Relaxed structures from a DFT study of an interstitial O2 molecule in amorphous InGaZnO4 (cooled at 3 K/ps)

They can include metastable forms and reference structures, such as a clean host or a free molecule. Learned potentials proposed many of the starting structures, and made any amorphous part.

A periodic cell (Ga24In24O98Zn24, charge -2), relaxed in HSE06:
170
Lattice="12.8984 0 0 0 12.8984 0 0 0 12.8984" pbc="T T T"
Zn 3.369 6.709 0.153
O 9.691 11.901 0.221
Ga 7.84 12.261 0.214
O 1.536 2.926 0.299
O 12.655 7.085 0.348
O 11.412 1.379 0.373
O 4.746 2.321 0.443
O 7.617 4.276 0.395
Zn 8.107 6.257 0.409
O 5.848 12.299 0.517
O 11.639 4.036 0.604
Ga 10.94 7.654 0.837
Zn 5.796 4.972 1.032
O 7.86 1.046 1.093
O 9.792 6.325 1.152
O 5.054 9.511 1.176
Zn 3.114 9.739 1.405
O 7.673 10.709 1.44
Ga 0.937 12.258 1.388
O 3.953 5.19 1.517
O 6.546 6.873 1.457
Zn 10.632 0.016 1.601
In 12.798 2.436 1.552
O 2.662 7.812 1.57
In 3.199 3.188 1.661
O 12.137 11.612 1.683
In 8.348 2.881 1.838
O 1.031 5.21 1.838
In 5.82 1.105 1.86
O 10.735 8.928 2.15
Zn 10.892 4.988 2.171
Ga 6.018 10.597 2.222
O 2.293 11.341 2.195
In 0.719 7.307 2.292
Zn 9.056 9.863 2.336
O 0.88 0.868 2.474
O 6.503 3.015 2.748
O 3.976 1.496 2.873
Zn 3.497 6.625 2.958
O 9.52 3.922 3.107
O 11.752 6.535 3.075
O 5.361 12.075 3.128
O 10.32 1.156 3.209
Zn 3.411 12.514 3.165
O 12.264 3.489 3.299
O 0.503 9.123 3.257
In 11.79 10.402 3.311
In 6.802 7.502 3.411
O 2.193 3.361 3.518
Ga 0.878 4.628 3.636
O 8.772 8.322 3.751
O 6.253 9.5 3.795
O 9.803 11.148 3.756
O 7.241 0.836 4.011
O 1.785 6.319 4.019
Ga 10.515 7.548 3.958
Zn 9.002 0.047 4.221
O 4.874 6.877 4.211
O 3.314 9.395 4.153
Zn 0.758 0.278 4.289
Ga 11.152 2.39 4.295
O 7.194 5.771 4.513
Ga 6.411 2.487 4.575
In 3.409 2.256 4.819
O 4.956 3.701 4.838
Ga 6.119 12.443 4.847
In 1.507 9.721 4.94
O 12.818 11.451 4.904
O 2.602 0.156 4.983
In 8.816 4.655 4.971
Ga 4.854 9.587 5.023
Ga 5.474 5.42 5.132
O 11.076 8.98 5.097
O 10.159 6.251 5.32
In 9.04 9.881 5.344
O 12.45 1.42 5.361
O 7.617 11.491 5.513
O 5.292 1.174 5.64
O 0.32 4.849 5.645
O 10.436 3.383 5.703
O 4.85 11.354 5.707
Ga 1.404 6.412 5.816
O 7.568 3.16 5.865
O 9.623 0.533 6.117
O 0.696 8.089 6.173
In 11.5 12.474 6.247
Zn 11.393 5.038 6.337
Zn 0.601 2.8 6.416
Ga 3.308 12.06 6.408
O 2.49 2.879 6.555
O 5.202 8.805 6.64
O 8.091 8.581 6.654
Zn 9.187 2.271 6.796
O 2.855 6.141 6.835
Ga 11.947 8.808 6.758
O 2.186 10.633 6.76
Zn 9.114 7.028 6.91
O 5.426 5.507 6.976
O 10.231 10.849 6.985
O 8.609 5.251 7.374
In 8.29 12.141 7.361
Ga 5.261 1.243 7.541
In 4.356 7.26 7.74
O 10.843 7.69 7.662
Ga 6.699 9.076 7.735
O 3.781 0.182 7.847
In 6.826 4.13 7.787
In 3.414 4.269 7.798
O 6.868 0.636 8.123
O 12.617 2.602 8.128
O 5.089 2.983 8.096
O 12.656 9.778 8.183
O 12.191 12.569 8.162
O 11.406 5.022 8.368
Ga 1.604 9.913 8.382
O 8.582 2.767 8.535
O 7.185 10.655 8.472
O 1.567 4.778 8.816
O 6.026 7.836 8.913
O 2.724 8.389 8.919
Ga 11.362 6.764 9.123
In 10.969 11.075 9.088
Ga 12.616 1.101 9.185
Ga 12.847 4.078 9.172
O 9.227 12.431 9.19
In 9.305 4.639 9.325
O 4.011 5.788 9.427
Zn 2.933 12.854 9.575
O 2.31 10.976 9.711
O 7.198 4.929 9.827
In 1.959 6.583 9.77
In 8.009 1.183 9.877
O 1.34 0.974 9.988
O 12.865 7.089 10.021
O 9.864 6.506 10.107
Ga 7.832 10.947 10.184
O 9.397 9.944 10.33
O 11.379 1.347 10.518
In 5.976 6.588 10.537
O 3.389 2.822 10.844
O 5.315 10.495 10.818
In 3.4 9.328 10.898
O 6.54 2.259 10.984
O 12.529 4.067 10.964
Zn 9.153 8.08 10.973
O 11.957 11.212 10.974
O 4.194 0.245 11.082
O 9.116 3.437 11.104
Zn 3.75 4.625 11.105
O 6.552 9.865 11.227
O 7.592 12.451 11.244
Zn 1.186 11.065 11.445
Ga 4.814 1.913 11.542
Ga 7.196 3.909 11.472
O 1.397 9.11 11.508
Zn 1.823 1.836 11.606
Zn 12.668 8.241 11.603
O 2.213 5.776 11.739
O 4.497 7.702 11.738
In 10.958 2.922 11.836
O 7.53 7.397 11.816
Zn 11.985 0.068 11.876
O 5.536 4.954 11.874
Zn 10.447 10.523 12.071
Ga 4.693 11.733 12.143
O 10.752 8.599 12.152
O 3.184 10.76 12.471
O 0.985 12.727 12.512
In 0.482 5.029 12.723
Zn 6.084 8.425 12.876
